Relaxed structures from a DFT study of Al substituting for Sc at the Σ5 (310)[001] symmetric tilt grain boundary in L12 Al3Sc

They can include metastable forms and reference structures, such as a clean host or a free molecule. Learned potentials proposed many of the starting structures, and made any amorphous part.

A periodic cell (133 Al and 43 Sc atoms), relaxed in r2SCAN with the first 24 atoms held:
176
Lattice="8.1732 0 0 4.0866 12.923 0 0 0 29.1493" pbc="T T T"
Al 3.065 8.679 0.652
Al 7.152 8.679 0.652
Al 3.065 2.18 0.864
Al 7.152 2.18 0.864
Al 1.022 0.281 1.239
Al 5.108 0.281 1.239
Al 5.108 6.674 1.205
Al 9.195 6.674 1.205
Al 3.065 4.714 1.862
Al 7.152 4.714 1.862
Sc 7.152 11.267 1.947
Sc 11.238 11.267 1.947
Al 3.065 8.885 27.265
Al 7.152 8.885 27.265
Al 3.065 2.257 27.366
Al 7.152 2.257 27.366
Sc 5.108 10.694 28.375
Sc 9.195 10.694 28.375
Al 7.152 12.734 28.604
Al 11.238 12.734 28.604
Sc 5.108 3.984 28.725
Sc 9.195 3.984 28.725
Al 3.065 6.12 28.768
Al 7.152 6.12 28.768
Al 5.108 9.312 2.433
Al 9.195 9.312 2.434
Al 1.022 2.919 2.505
Al 5.109 2.92 2.504
Sc 3.065 7.358 3.218
Sc 7.152 7.358 3.218
Al 3.065 0.921 3.257
Al 7.152 0.921 3.256
Al 5.108 5.43 3.853
Al 9.195 5.429 3.852
Al 5.107 11.908 3.852
Al 9.194 11.908 3.853
Sc 3.066 3.518 4.538
Sc 7.152 3.518 4.538
Al 7.151 9.949 4.491
Al 11.237 9.949 4.492
Al 9.194 8.015 5.15
Al 1.022 1.565 5.155
Al 5.108 1.565 5.155
Al 5.108 8.015 5.15
Al 3.064 6.081 5.816
Al 7.151 6.082 5.817
Sc 7.15 12.543 5.792
Sc 11.237 12.543 5.792
Al 5.107 10.597 6.44
Al 9.194 10.597 6.44
Al 9.194 4.149 6.472
Al 5.108 4.151 6.471
Al 3.063 2.203 7.112
Al 7.151 2.203 7.112
Sc 3.063 8.655 7.112
Sc 7.15 8.655 7.112
Al 1.02 0.267 7.736
Al 5.106 0.267 7.736
Al 5.107 6.72 7.748
Al 9.193 6.719 7.748
Sc 3.064 4.783 8.423
Sc 7.148 4.783 8.424
Al 7.149 11.243 8.374
Al 11.236 11.243 8.374
Al 5.106 9.289 9.05
Al 9.193 9.291 9.047
Al 1.019 2.843 9.067
Al 5.106 2.844 9.07
Sc 3.063 0.89 9.677
Sc 7.148 0.89 9.677
Al 3.062 7.355 9.749
Al 7.15 7.355 9.749
Al 5.106 11.895 10.31
Al 9.192 11.896 10.311
Al 5.105 5.457 10.368
Al 9.191 5.455 10.365
Sc 7.149 9.952 10.919
Sc 11.236 9.953 10.918
Al 3.059 3.435 11.018
Al 7.152 3.435 11.018
Al 1.02 1.514 11.651
Al 5.107 1.517 11.658
Al 5.106 8.056 11.778
Al 9.193 8.057 11.781
Al 7.15 12.474 12.326
Al 11.235 12.475 12.325
Sc 3.064 6.019 12.367
Sc 7.149 6.019 12.367
Al 5.106 4.035 12.705
Al 9.193 4.029 12.692
Al 5.106 10.654 12.804
Al 9.193 10.66 12.799
Sc 3.055 2.225 13.806
Sc 7.156 2.226 13.806
Al 1.019 0.18 14.034
Al 5.106 0.181 14.04
Al 5.108 6.785 14.21
Al 9.195 6.798 14.181
Sc 3.053 8.915 14.173
Sc 7.162 8.915 14.174
Al 5.107 4.249 15.242
Al 9.194 4.272 15.255
Al 5.105 10.745 15.455
Al 9.194 10.723 15.452
Al 3.038 6.243 15.816
Al 7.179 6.242 15.814
Al 7.153 12.651 15.821
Al 11.234 12.652 15.822
Al 5.111 8.211 16.45
Sc 1.022 1.653 16.507
Sc 5.106 1.672 16.523
Al 9.195 8.162 16.477
Al 3.046 3.64 17.017
Al 7.169 3.64 17.018
Al 7.152 9.996 17.082
Al 11.233 9.993 17.082
Sc 5.107 5.579 17.787
Al 9.192 5.563 17.757
Al 5.108 12.014 17.827
Al 9.194 12.019 17.826
Al 3.059 1.036 18.421
Al 7.157 1.036 18.42
Al 3.023 7.467 18.41
Al 7.193 7.468 18.41
Al 1.022 3.033 19.04
Al 5.109 3.003 19.059
Sc 5.107 9.412 19.112
Sc 9.194 9.441 19.122
Al 3.023 4.927 19.689
Al 7.193 4.928 19.687
Al 7.148 11.37 19.726
Al 11.241 11.369 19.727
Al 9.194 6.821 20.344
Sc 1.022 0.385 20.362
Sc 5.11 0.403 20.353
Al 5.107 6.836 20.369
Al 3.059 2.343 21.004
Al 7.158 2.343 21.004
Al 3.057 8.775 21.036
Al 7.16 8.775 21.035
Sc 5.109 4.274 21.684
Sc 9.195 4.263 21.713
Al 5.109 10.722 21.683
Al 9.196 10.728 21.685
Al 3.057 6.203 22.308
Al 7.16 6.204 22.307
Al 7.154 12.662 22.305
Al 11.238 12.662 22.305
Al 1.022 1.681 22.941
Al 5.108 1.683 22.941
Sc 5.109 8.133 22.974
Sc 9.196 8.146 23
Al 3.068 3.635 23.619
Al 7.149 3.635 23.619
Al 7.149 10.081 23.636
Al 11.242 10.08 23.636
Sc 5.109 12.038 24.248
Al 5.108 5.57 24.317
Al 9.196 5.571 24.317
Sc 9.196 12.029 24.25
Al 3.068 1.027 24.875
Al 7.151 1.027 24.875
Al 3.07 7.46 24.935
Al 7.15 7.46 24.935
Sc 1.022 2.968 25.482
Sc 5.109 2.968 25.483
Al 5.108 9.484 25.585
Al 9.195 9.487 25.59
Al 7.151 11.403 26.225
Al 11.238 11.403 26.225
Al 3.067 4.862 26.34
Al 7.149 4.862 26.341
Al 1.022 0.447 26.895
Al 5.108 0.447 26.896
Sc 5.108 6.9 26.949
Sc 9.195 6.9 26.939

A periodic cell (132 Al and 44 Sc atoms), relaxed in r2SCAN with the first 24 atoms held:
176
Lattice="8.1732 0 0 4.0866 12.923 0 0 0 29.1493" pbc="T T T"
Al 3.065 8.679 0.652
Al 7.152 8.679 0.652
Al 3.065 2.18 0.864
Al 7.152 2.18 0.864
Al 1.022 0.281 1.239
Al 5.108 0.281 1.239
Al 5.108 6.674 1.205
Al 9.195 6.674 1.205
Al 3.065 4.714 1.862
Al 7.152 4.714 1.862
Sc 7.152 11.267 1.947
Sc 11.238 11.267 1.947
Al 3.065 8.885 27.265
Al 7.152 8.885 27.265
Al 3.065 2.257 27.366
Al 7.152 2.257 27.366
Sc 5.108 10.694 28.375
Sc 9.195 10.694 28.375
Al 7.152 12.734 28.604
Al 11.238 12.734 28.604
Sc 5.108 3.984 28.725
Sc 9.195 3.984 28.725
Al 3.065 6.12 28.768
Al 7.152 6.12 28.768
Al 5.108 9.312 2.432
Al 9.195 9.312 2.432
Al 1.022 2.92 2.504
Al 5.109 2.92 2.503
Sc 3.065 7.358 3.217
Sc 7.152 7.358 3.217
Al 3.065 0.922 3.255
Al 7.152 0.922 3.255
Al 5.108 5.43 3.852
Al 9.194 5.43 3.852
Al 5.107 11.909 3.851
Al 9.194 11.909 3.851
Sc 3.065 3.519 4.537
Sc 7.152 3.519 4.537
Al 7.15 9.95 4.489
Al 11.237 9.95 4.489
Al 5.108 8.016 5.148
Al 9.194 8.016 5.148
Al 1.022 1.566 5.153
Al 5.108 1.566 5.153
Al 3.064 6.083 5.814
Al 7.15 6.083 5.814
Sc 7.15 12.545 5.788
Sc 11.237 12.545 5.788
Al 5.107 10.598 6.436
Al 9.194 10.598 6.436
Al 5.107 4.152 6.47
Al 9.194 4.152 6.47
Al 3.064 2.205 7.109
Al 7.15 2.205 7.109
Sc 3.063 8.657 7.108
Sc 7.15 8.657 7.108
Al 1.02 0.269 7.733
Al 5.106 0.269 7.733
Al 5.106 6.722 7.745
Al 9.193 6.722 7.745
Sc 3.062 4.786 8.421
Sc 7.149 4.786 8.421
Al 7.149 11.245 8.369
Al 11.236 11.245 8.368
Al 5.106 9.293 9.044
Al 9.192 9.293 9.044
Al 1.019 2.846 9.066
Al 5.105 2.846 9.066
Sc 3.062 0.892 9.674
Sc 7.149 0.892 9.674
Al 3.062 7.358 9.744
Al 7.149 7.358 9.744
Al 5.106 11.898 10.302
Al 9.192 11.898 10.302
Al 5.105 5.465 10.363
Al 9.191 5.465 10.363
Sc 7.149 9.957 10.911
Sc 11.236 9.957 10.91
Al 3.062 3.438 11.013
Al 7.149 3.438 11.013
Al 1.02 1.518 11.649
Al 5.106 1.518 11.649
Al 5.106 8.061 11.765
Al 9.192 8.061 11.765
Al 7.149 12.477 12.321
Al 11.235 12.477 12.321
Sc 3.063 6.02 12.367
Sc 7.149 6.021 12.367
Al 5.106 4.035 12.687
Al 9.192 4.035 12.687
Al 5.105 10.665 12.79
Al 9.192 10.665 12.79
Sc 3.062 2.229 13.796
Sc 7.149 2.229 13.796
Al 1.019 0.188 14.03
Al 5.106 0.188 14.03
Al 5.107 6.801 14.192
Al 9.194 6.801 14.192
Sc 3.063 8.938 14.152
Sc 7.15 8.938 14.152
Al 5.11 4.245 15.224
Al 9.196 4.245 15.224
Al 5.106 10.74 15.439
Al 9.192 10.74 15.439
Al 3.065 6.25 15.779
Al 7.152 6.25 15.779
Al 7.151 12.645 15.817
Al 11.238 12.645 15.817
Al 5.109 8.208 16.436
Al 9.196 8.208 16.436
Sc 1.022 1.661 16.519
Sc 5.108 1.661 16.519
Al 3.065 3.612 17.004
Al 7.152 3.612 17.004
Al 7.15 10.004 17.077
Al 11.237 10.004 17.077
Sc 5.108 5.565 17.791
Sc 9.195 5.565 17.791
Al 5.108 12.005 17.828
Al 9.194 12.005 17.828
Al 3.066 1.017 18.424
Al 7.152 1.017 18.424
Al 3.065 7.492 18.426
Al 7.152 7.492 18.426
Al 1.023 2.974 19.064
Al 5.109 2.974 19.064
Sc 5.107 9.405 19.11
Sc 9.194 9.405 19.11
Al 3.064 4.909 19.723
Al 7.151 4.909 19.723
Al 7.151 11.358 19.726
Al 11.237 11.358 19.726
Sc 1.023 0.378 20.362
Sc 5.109 0.378 20.362
Al 5.109 6.84 20.389
Al 9.195 6.84 20.389
Al 3.064 2.325 21.01
Al 7.151 2.325 21.01
Al 3.065 8.772 21.044
Al 7.151 8.772 21.044
Sc 5.108 4.267 21.682
Sc 9.195 4.267 21.682
Al 5.108 10.718 21.683
Al 9.195 10.718 21.683
Al 3.065 6.202 22.318
Al 7.152 6.202 22.318
Al 7.152 12.654 22.307
Al 11.239 12.654 22.307
Al 1.022 1.678 22.943
Al 5.108 1.678 22.944
Sc 5.109 8.137 22.996
Sc 9.196 8.137 22.996
Al 3.065 3.629 23.618
Al 7.152 3.629 23.618
Al 7.153 10.076 23.642
Al 11.239 10.077 23.642
Sc 5.109 12.03 24.249
Sc 9.196 12.03 24.249
Al 5.108 5.564 24.317
Al 9.195 5.564 24.317
Al 3.066 1.023 24.877
Al 7.152 1.023 24.877
Al 3.067 7.458 24.939
Al 7.153 7.458 24.939
Sc 1.022 2.965 25.485
Sc 5.108 2.965 25.485
Al 5.108 9.484 25.59
Al 9.195 9.484 25.59
Al 7.151 11.402 26.226
Al 11.238 11.402 26.226
Al 3.065 4.86 26.34
Al 7.152 4.86 26.34
Al 1.022 0.445 26.896
Al 5.108 0.445 26.896
Sc 5.108 6.898 26.942
Sc 9.195 6.898 26.941

A slab (133 Al and 43 Sc atoms), relaxed in r2SCAN with the first 24 atoms held:
176
Lattice="8.1732 0 0 4.0866 12.923 0 0 0 42.1" pbc="T T F"
Al 3.065 2.261 19.645
Al 7.152 2.261 19.645
Al 3.065 8.894 19.55
Al 7.152 8.894 19.55
Sc 5.108 10.706 20.662
Sc 9.195 10.706 20.662
Al 7.152 12.741 20.888
Al 11.238 12.741 20.888
Sc 5.108 3.992 20.997
Sc 9.195 3.992 20.997
Al 3.065 6.126 21.046
Al 7.152 6.126 21.046
Al 3.065 8.679 22.084
Al 7.152 8.679 22.084
Al 3.065 2.187 22.296
Al 7.152 2.187 22.296
Al 5.108 6.667 22.637
Al 9.195 6.667 22.637
Al 1.022 0.276 22.675
Al 5.108 0.276 22.675
Al 3.065 4.716 23.289
Al 7.152 4.716 23.289
Sc 7.152 11.261 23.374
Sc 11.238 11.261 23.374
Al 5.112 6.774 6.503
Al 9.191 6.776 6.505
Sc 7.148 9.003 6.655
Al 3.072 8.764 6.784
Al 5.11 4.321 7.475
Al 9.186 4.322 7.477
Al 4.987 10.737 7.543
Al 9.32 10.735 7.545
Al 7.152 12.37 7.978
Al 11.239 12.54 8.135
Al 3.066 6.281 8.194
Al 7.152 6.282 8.187
Sc 1.061 1.638 8.597
Sc 5.073 1.639 8.594
Al 5.16 8.228 8.8
Al 9.136 8.228 8.8
Al 3.063 3.638 9.297
Al 7.15 3.629 9.278
Al 7.151 10.048 9.417
Al 11.24 10.042 9.424
Al 5.126 11.985 10.034
Al 9.178 11.985 10.032
Sc 5.103 5.608 10.146
Sc 9.2 5.609 10.146
Al 3.065 1.018 10.613
Al 7.151 1.004 10.59
Al 3.066 7.519 10.749
Al 7.153 7.519 10.754
Al 1.018 2.963 11.282
Al 5.118 2.962 11.281
Sc 5.102 9.424 11.457
Sc 9.202 9.424 11.456
Al 3.066 4.884 12.014
Al 7.153 4.889 12.012
Al 7.152 11.372 12.004
Al 11.239 11.386 11.982
Sc 1.023 0.386 12.606
Sc 5.109 0.385 12.605
Al 5.108 6.843 12.707
Al 9.197 6.844 12.707
Al 3.066 2.324 13.251
Al 7.153 2.321 13.262
Al 3.064 8.794 13.36
Al 7.151 8.785 13.36
Sc 5.112 4.253 13.96
Sc 9.194 4.254 13.961
Al 5.107 10.739 13.973
Al 9.198 10.738 13.973
Al 3.067 6.197 14.621
Al 7.152 6.198 14.624
Al 7.153 12.67 14.573
Al 11.239 12.672 14.571
Al 1.025 1.681 15.21
Al 5.107 1.681 15.211
Sc 5.109 8.146 15.29
Sc 9.195 8.146 15.291
Al 3.066 3.631 15.897
Al 7.152 3.628 15.897
Al 7.152 10.09 15.925
Al 11.239 10.088 15.931
Sc 5.11 12.04 16.529
Sc 9.195 12.04 16.529
Al 5.111 5.566 16.605
Al 9.194 5.566 16.605
Al 7.152 1.031 17.149
Al 3.065 1.031 17.152
Al 3.066 7.46 17.225
Al 7.152 7.46 17.227
Sc 1.023 2.966 17.764
Sc 5.108 2.966 17.764
Al 5.109 9.494 17.877
Al 9.195 9.494 17.877
Al 7.153 11.412 18.507
Al 11.239 11.412 18.507
Al 3.066 4.865 18.619
Al 7.152 4.865 18.619
Al 1.022 0.452 19.176
Al 5.109 0.452 19.176
Sc 5.108 6.909 19.226
Sc 9.196 6.908 19.225
Al 1.02 2.923 23.93
Al 5.108 2.923 23.93
Al 5.109 9.308 23.864
Al 9.196 9.308 23.864
Sc 3.065 7.354 24.644
Sc 7.152 7.353 24.645
Al 3.064 0.915 24.687
Al 7.151 0.916 24.687
Al 5.108 5.43 25.288
Al 9.194 5.43 25.288
Al 5.109 11.904 25.282
Al 9.196 11.904 25.282
Al 7.152 9.946 25.92
Al 11.238 9.946 25.92
Sc 3.063 3.516 25.959
Sc 7.15 3.516 25.959
Al 1.021 1.565 26.588
Al 5.107 1.565 26.588
Al 5.108 8.012 26.576
Al 9.195 8.012 26.576
Al 3.063 6.079 27.249
Al 7.15 6.079 27.249
Sc 7.152 12.541 27.222
Sc 11.238 12.541 27.223
Al 5.107 4.146 27.905
Al 9.194 4.146 27.905
Al 5.108 10.597 27.87
Al 9.194 10.597 27.87
Al 3.064 2.208 28.546
Al 7.15 2.208 28.546
Sc 3.065 8.655 28.534
Sc 7.151 8.655 28.534
Al 1.022 0.277 29.171
Al 5.109 0.277 29.171
Al 5.108 6.727 29.182
Al 9.194 6.727 29.182
Al 7.152 11.25 29.814
Al 11.238 11.25 29.814
Sc 3.064 4.791 29.869
Sc 7.151 4.791 29.869
Al 1.022 2.85 30.501
Al 5.108 2.85 30.501
Al 5.108 9.301 30.471
Al 9.194 9.302 30.471
Sc 3.065 0.908 31.117
Sc 7.151 0.908 31.116
Al 3.064 7.376 31.184
Al 7.151 7.376 31.184
Al 5.109 11.907 31.745
Al 9.195 11.907 31.745
Al 5.108 5.422 31.837
Al 9.195 5.423 31.837
Sc 7.152 9.974 32.371
Sc 11.239 9.974 32.371
Al 3.064 3.472 32.481
Al 7.15 3.472 32.481
Al 1.022 1.52 33.12
Al 5.108 1.52 33.12
Al 5.107 8.035 33.092
Al 9.193 8.035 33.092
Sc 3.064 6.077 33.783
Sc 7.151 6.077 33.783
Al 7.151 12.477 33.859
Al 11.238 12.477 33.859
Al 5.108 4.103 34.299
Al 9.194 4.103 34.299
Al 5.11 10.725 34.257
Al 9.197 10.725 34.258
Sc 3.064 2.188 35.088
Sc 7.151 2.188 35.088
Al 1.02 0.212 35.596
Al 5.106 0.212 35.596

A slab (133 Al and 43 Sc atoms), relaxed in r2SCAN with the first 24 atoms held:
176
Lattice="8.1732 0 0 4.0866 12.923 0 0 0 42.1" pbc="T T F"
Al 3.065 2.261 19.645
Al 7.152 2.261 19.645
Al 3.065 8.894 19.55
Al 7.152 8.894 19.55
Sc 5.108 10.706 20.662
Sc 9.195 10.706 20.662
Al 7.152 12.741 20.888
Al 11.238 12.741 20.888
Sc 5.108 3.992 20.997
Sc 9.195 3.992 20.997
Al 3.065 6.126 21.046
Al 7.152 6.126 21.046
Al 3.065 8.679 22.084
Al 7.152 8.679 22.084
Al 3.065 2.187 22.296
Al 7.152 2.187 22.296
Al 5.108 6.667 22.637
Al 9.195 6.667 22.637
Al 1.022 0.276 22.675
Al 5.108 0.276 22.675
Al 3.065 4.716 23.289
Al 7.152 4.716 23.289
Sc 7.152 11.261 23.374
Sc 11.238 11.261 23.374
Al 5.156 6.738 6.503
Al 9.149 6.742 6.505
Sc 7.151 8.971 6.653
Al 5.15 4.299 7.494
Al 9.152 4.302 7.496
Al 5.063 10.769 7.639
Al 9.246 10.77 7.636
Al 7.154 12.452 8.033
Al 3.067 6.283 8.145
Al 11.24 12.529 8.114
Al 7.153 6.26 8.207
Sc 1.047 1.642 8.614
Sc 5.089 1.642 8.614
Al 5.129 8.225 8.753
Al 9.167 8.225 8.756
Al 7.151 3.623 9.339
Al 3.064 3.66 9.278
Al 7.154 10.039 9.416
Al 11.24 10.096 9.431
Sc 5.101 5.622 10.139
Sc 9.204 5.622 10.14
Al 5.121 12.024 10.07
Al 9.184 12.024 10.068
Al 3.066 1.038 10.629
Al 7.152 1.023 10.613
Al 3.066 7.531 10.711
Al 7.154 7.521 10.745
Al 1.02 2.982 11.297
Al 5.115 2.98 11.297
Sc 5.108 9.434 11.435
Sc 9.198 9.435 11.436
Al 3.066 4.897 12.014
Al 7.153 4.9 12.019
Al 7.152 11.387 12.009
Al 11.24 11.392 11.986
Sc 1.022 0.4 12.616
Sc 5.11 0.4 12.616
Al 5.114 6.852 12.701
Al 9.194 6.853 12.701
Al 3.066 2.337 13.268
Al 7.153 2.336 13.268
Al 3.064 8.803 13.346
Al 7.152 8.793 13.351
Sc 5.109 4.265 13.97
Sc 9.197 4.265 13.97
Al 5.108 10.742 13.968
Al 9.198 10.742 13.968
Al 3.066 6.205 14.622
Al 7.153 6.205 14.623
Al 7.153 12.677 14.578
Al 11.24 12.679 14.576
Al 1.024 1.69 15.216
Al 5.108 1.689 15.216
Sc 5.108 8.151 15.286
Sc 9.198 8.15 15.285
Al 3.066 3.637 15.904
Al 7.153 3.637 15.902
Al 7.153 10.093 15.923
Al 11.24 10.093 15.926
Sc 5.109 12.044 16.528
Sc 9.196 12.044 16.528
Al 5.11 5.572 16.607
Al 9.195 5.572 16.607
Al 3.065 1.035 17.153
Al 7.152 1.036 17.153
Al 3.065 7.464 17.225
Al 7.152 7.464 17.225
Sc 1.023 2.97 17.768
Sc 5.108 2.97 17.767
Al 5.11 9.497 17.875
Al 9.195 9.496 17.875
Al 7.153 11.414 18.506
Al 11.239 11.414 18.506
Al 3.066 4.868 18.623
Al 7.152 4.868 18.621
Al 1.022 0.454 19.178
Al 5.109 0.454 19.177
Sc 5.109 6.911 19.225
Sc 9.195 6.91 19.225
Al 1.021 2.923 23.93
Al 5.107 2.923 23.93
Al 5.109 9.307 23.862
Al 9.196 9.307 23.862
Sc 3.065 7.354 24.646
Sc 7.152 7.353 24.644
Al 3.065 0.917 24.686
Al 7.152 0.918 24.686
Al 5.109 5.429 25.289
Al 9.195 5.429 25.29
Al 5.11 11.903 25.281
Al 9.196 11.904 25.281
Al 7.152 9.944 25.922
Al 11.239 9.946 25.919
Sc 3.064 3.517 25.962
Sc 7.151 3.516 25.96
Al 1.023 1.564 26.591
Al 5.107 1.564 26.59
Al 5.109 8.01 26.579
Al 9.195 8.009 26.579
Sc 7.153 12.541 27.218
Sc 11.239 12.544 27.216
Al 3.065 6.078 27.251
Al 7.151 6.077 27.25
Al 5.109 4.146 27.909
Al 9.195 4.145 27.91
Al 5.109 10.596 27.871
Al 9.195 10.596 27.87
Al 3.064 2.203 28.548
Al 7.152 2.211 28.545
Sc 3.066 8.65 28.534
Sc 7.153 8.651 28.535
Al 1.029 0.274 29.17
Al 5.103 0.273 29.17
Al 5.108 6.721 29.19
Al 9.196 6.722 29.19
Al 7.153 11.246 29.822
Al 11.24 11.259 29.787
Sc 3.065 4.782 29.869
Sc 7.152 4.791 29.874
Al 1.023 2.847 30.508
Al 5.109 2.847 30.51
Al 5.119 9.295 30.473
Al 9.187 9.296 30.473
Sc 3.066 0.9 31.126
Sc 7.153 0.911 31.096
Al 3.065 7.37 31.186
Al 7.154 7.369 31.193
Al 5.117 11.903 31.778
Al 9.19 11.903 31.78
Al 5.106 5.425 31.856
Al 9.2 5.425 31.856
Sc 11.24 10.016 32.29
Sc 7.154 9.949 32.394
Al 3.065 3.471 32.489
Al 7.151 3.47 32.481
Al 1.019 1.517 33.114
Al 5.114 1.518 33.114
Al 5.089 8.048 33.158
Al 9.213 8.048 33.158
Sc 3.064 6.067 33.842
Sc 7.154 6.084 33.812
Al 11.239 12.511 33.773
Al 7.153 12.428 33.88
Al 5.12 4.069 34.303
Al 9.185 4.069 34.303
Al 5.046 10.658 34.334
Al 9.264 10.657 34.338
Al 3.065 8.744 34.96
Sc 3.065 2.152 35.089
Sc 7.152 2.172 35.096
Al 1 0.169 35.586
Al 5.13 0.167 35.588

A slab (133 Al and 43 Sc atoms), relaxed in r2SCAN with the first 24 atoms held:
176
Lattice="8.1732 0 0 4.0866 12.923 0 0 0 42.1" pbc="T T F"
Al 3.065 2.261 19.645
Al 7.152 2.261 19.645
Al 3.065 8.894 19.55
Al 7.152 8.894 19.55
Sc 5.108 10.706 20.662
Sc 9.195 10.706 20.662
Al 7.152 12.741 20.888
Al 11.238 12.741 20.888
Sc 5.108 3.992 20.997
Sc 9.195 3.992 20.997
Al 3.065 6.126 21.046
Al 7.152 6.126 21.046
Al 3.065 8.679 22.084
Al 7.152 8.679 22.084
Al 3.065 2.187 22.296
Al 7.152 2.187 22.296
Al 5.108 6.667 22.637
Al 9.195 6.667 22.637
Al 1.022 0.276 22.675
Al 5.108 0.276 22.675
Al 3.065 4.716 23.289
Al 7.152 4.716 23.289
Sc 7.152 11.261 23.374
Sc 11.238 11.261 23.374
Al 5.109 6.754 6.491
Al 9.195 6.754 6.492
Sc 3.065 8.957 6.644
Sc 7.151 8.957 6.644
Al 5.105 4.304 7.475
Al 9.192 4.304 7.475
Al 5.11 10.811 7.559
Al 9.197 10.811 7.559
Al 7.153 12.481 8.047
Al 11.24 12.481 8.047
Al 3.067 6.32 8.167
Al 7.153 6.32 8.167
Sc 1.025 1.641 8.606
Sc 5.111 1.641 8.606
Al 5.106 8.26 8.773
Al 9.192 8.26 8.773
Al 3.064 3.642 9.277
Al 7.15 3.642 9.277
Al 7.153 10.039 9.411
Al 11.24 10.039 9.411
Al 5.109 11.983 10.046
Al 9.196 11.983 10.046
Sc 5.109 5.614 10.133
Sc 9.196 5.614 10.133
Al 3.066 1.014 10.599
Al 7.153 1.014 10.599
Al 3.067 7.522 10.751
Al 7.153 7.522 10.751
Al 1.025 2.971 11.284
Al 5.111 2.971 11.284
Sc 5.11 9.422 11.467
Sc 9.196 9.422 11.467
Al 3.066 4.887 12.007
Al 7.153 4.887 12.007
Al 7.153 11.376 11.991
Al 11.24 11.376 11.991
Sc 1.023 0.384 12.595
Sc 5.11 0.384 12.595
Al 5.11 6.84 12.706
Al 9.197 6.84 12.706
Al 3.066 2.326 13.253
Al 7.153 2.326 13.253
Al 3.065 8.789 13.363
Al 7.152 8.789 13.363
Sc 5.11 4.254 13.964
Sc 9.196 4.254 13.964
Al 5.11 10.74 13.974
Al 9.197 10.74 13.974
Al 3.067 6.198 14.622
Al 7.153 6.198 14.622
Al 7.153 12.672 14.57
Al 11.24 12.672 14.57
Al 1.023 1.681 15.208
Al 5.109 1.681 15.208
Sc 5.109 8.147 15.29
Sc 9.196 8.147 15.29
Al 3.066 3.629 15.897
Al 7.153 3.629 15.897
Al 7.153 10.09 15.928
Al 11.239 10.09 15.928
Sc 5.109 12.042 16.53
Sc 9.196 12.042 16.53
Al 5.109 5.566 16.607
Al 9.196 5.566 16.607
Al 3.065 1.032 17.149
Al 7.152 1.032 17.148
Al 3.065 7.46 17.227
Al 7.152 7.46 17.227
Sc 1.022 2.966 17.763
Sc 5.109 2.966 17.763
Al 5.109 9.495 17.877
Al 9.196 9.495 17.877
Al 7.153 11.413 18.507
Al 11.24 11.414 18.507
Al 3.066 4.865 18.62
Al 7.153 4.865 18.62
Al 1.022 0.453 19.176
Al 5.109 0.454 19.176
Sc 5.109 6.909 19.226
Sc 9.195 6.909 19.226
Al 1.022 2.924 23.928
Al 5.106 2.924 23.927
Al 5.109 9.308 23.866
Al 9.196 9.308 23.867
Sc 3.065 7.353 24.648
Sc 7.151 7.355 24.647
Al 3.064 0.915 24.685
Al 7.151 0.912 24.685
Al 5.109 5.431 25.288
Al 9.193 5.431 25.288
Al 5.108 11.9 25.282
Al 9.196 11.9 25.283
Sc 7.15 3.517 25.949
Al 7.153 9.944 25.923
Al 11.238 9.944 25.922
Sc 3.063 3.519 25.955
Al 1.019 1.564 26.58
Al 5.108 1.564 26.58
Al 5.108 8.013 26.582
Al 9.195 8.013 26.583
Al 3.064 6.082 27.249
Sc 7.152 12.539 27.222
Sc 11.238 12.535 27.223
Al 7.15 6.078 27.254
Al 5.111 4.15 27.898
Al 9.19 4.149 27.899
Al 5.106 10.592 27.874
Al 9.196 10.592 27.874
Al 3.064 2.213 28.527
Al 7.151 2.212 28.528
Sc 3.066 8.647 28.544
Sc 7.151 8.656 28.543
Al 1.019 0.271 29.156
Al 5.111 0.271 29.157
Al 5.111 6.727 29.2
Al 9.192 6.727 29.198
Sc 3.065 4.795 29.849
Al 7.152 11.243 29.811
Al 11.238 11.236 29.827
Sc 7.151 4.783 29.885
Al 1.027 2.849 30.489
Al 5.104 2.85 30.488
Al 5.1 9.292 30.498
Al 9.201 9.293 30.496
Sc 3.065 0.906 31.055
Sc 7.151 0.91 31.076
Al 3.064 7.374 31.207
Al 7.152 7.363 31.196
Al 5.11 11.916 31.746
Al 9.193 11.917 31.747
Al 5.096 5.411 31.847
Al 9.207 5.41 31.846
Sc 7.152 9.965 32.372
Sc 11.237 9.998 32.441
Al 3.064 3.45 32.477
Al 7.152 3.456 32.481
Al 1.02 1.523 33.089
Al 5.111 1.523 33.089
Al 5.118 8.024 33.117
Al 9.182 8.023 33.117
Sc 7.151 6.019 33.794
Sc 3.063 6.084 33.802
Al 7.152 12.521 33.764
Al 11.238 12.541 33.82
Al 5.05 4.044 34.322
Al 9.253 4.044 34.319
Al 5.163 10.791 34.293
Al 9.144 10.792 34.292
Al 3.068 2.097 35.02
Sc 7.151 2.221 35.103
Al 1.047 0.281 35.606
Al 5.08 0.279 35.606
